Relaxed surfaces of ScZr2N3 (Immm)

Miller indices refer to the conventional cell with roughly a = 3.2 Å, b = 4.6 Å, c = 9.8 Å. A slab's termination, or an adsorbate's site, needn't be the most stable one. Unless it was free, the lattice is the bulk crystal's, which may come from another functional.

A (010) slab (12 N, 4 Sc and 8 Zr atoms), relaxed in RPBE:
24
Lattice="3.2438 0 0 0 9.7632 0 0 0 21.8776" pbc="T T F"
N 1.622 1.635 7.508
N 1.622 4.882 7.452
N 1.622 8.128 7.508
Sc 0 0 7.593
Zr 0 3.256 7.613
Zr 0 6.508 7.613
N 0 0 9.741
N 0 3.286 9.702
N 0 6.478 9.702
Sc 1.622 4.882 9.827
Zr 1.622 1.61 9.852
Zr 1.622 8.153 9.852
Zr 0 3.271 12.026
Zr 0 6.492 12.026
Sc 0 0 12.051
N 1.622 4.882 12.136
N 1.622 1.596 12.175
N 1.622 8.167 12.175
Zr 1.622 1.626 14.264
Sc 1.622 4.882 14.285
Zr 1.622 8.137 14.264
N 0 0 14.426
N 0 3.247 14.369
N 0 6.516 14.369

A (010) slab with CO added as an adsorbate (1 C, 24 N, 1 O, 8 Sc and 16 Zr atoms), relaxed in RPBE with the first 24 atoms held:
50
Lattice="6.4876 0 0 0 9.7632 0 0 0 21.8776" pbc="T T F"
N 1.622 4.882 6.202
N 4.866 4.882 6.202
Sc 0 0 6.343
Sc 3.244 0 6.343
N 1.622 1.635 6.258
N 4.866 1.635 6.258
N 1.622 8.128 6.258
N 4.866 8.128 6.258
Zr 0 3.256 6.363
Zr 3.244 3.256 6.363
Zr 0 6.508 6.363
Zr 3.244 6.508 6.363
N 0 0 8.491
N 3.244 0 8.491
N 0 3.286 8.452
N 3.244 3.286 8.452
N 0 6.478 8.452
N 3.244 6.478 8.452
Zr 1.622 1.61 8.602
Zr 4.866 1.61 8.602
Sc 1.622 4.882 8.577
Sc 4.866 4.882 8.577
Zr 1.622 8.153 8.602
Zr 4.866 8.153 8.602
Sc 3.258 0.022 10.82
Sc 6.473 0.022 10.82
Zr 3.255 3.259 10.797
Zr 6.476 3.259 10.797
Zr 0 6.492 10.765
Zr 3.244 6.492 10.765
N 1.622 1.603 10.931
N 4.866 1.605 10.892
N 1.622 4.881 10.879
N 4.866 4.881 10.896
N 1.622 8.166 10.917
N 4.866 8.167 10.929
Zr 1.622 1.633 13.027
Sc 1.622 4.881 13.03
Sc 4.866 4.889 13.044
Zr 1.622 8.141 13.006
Zr 4.866 8.135 13.02
Zr 4.866 1.638 13.116
N 0.021 3.271 13.101
N 3.222 3.271 13.101
N 3.248 6.527 13.111
N 6.483 6.527 13.112
N 0.018 9.745 13.151
N 3.226 9.745 13.151
C 4.867 1.668 15.515
O 4.867 1.703 16.674

A (010) slab with CO added as an adsorbate (1 C, 24 N, 1 O, 8 Sc and 16 Zr atoms), relaxed in RPBE with the first 24 atoms held:
50
Lattice="6.4876 0 0 0 9.7632 0 0 0 21.8776" pbc="T T F"
N 1.622 4.882 6.202
N 4.866 4.882 6.202
Sc 0 0 6.343
Sc 3.244 0 6.343
N 1.622 1.635 6.258
N 4.866 1.635 6.258
N 1.622 8.128 6.258
N 4.866 8.128 6.258
Zr 0 3.256 6.363
Zr 3.244 3.256 6.363
Zr 0 6.508 6.363
Zr 3.244 6.508 6.363
N 0 0 8.491
N 3.244 0 8.491
N 0 3.286 8.452
N 3.244 3.286 8.452
N 0 6.478 8.452
N 3.244 6.478 8.452
Zr 1.622 1.61 8.602
Zr 4.866 1.61 8.602
Sc 1.622 4.882 8.577
Sc 4.866 4.882 8.577
Zr 1.622 8.153 8.602
Zr 4.866 8.153 8.602
Sc 0 0 10.795
Sc 3.244 0 10.795
Zr 3.252 3.281 10.783
Zr 6.479 3.281 10.784
Zr 3.252 6.482 10.783
Zr 6.479 6.482 10.784
N 1.622 1.601 10.917
N 4.866 1.599 10.925
N 1.622 4.882 10.897
N 4.866 4.882 10.869
N 1.622 8.162 10.917
N 4.866 8.164 10.925
Zr 1.622 1.629 13.008
Zr 4.866 1.625 13.015
Sc 1.622 4.881 13.044
Zr 1.622 8.134 13.008
Zr 4.866 8.138 13.015
N 0.012 3.226 13.109
N 3.231 3.227 13.109
Sc 4.865 4.881 13.118
N 0.012 6.537 13.109
N 3.231 6.535 13.109
N 3.245 0 13.172
N 6.486 0 13.172
C 4.893 4.877 15.541
O 4.921 4.874 16.694
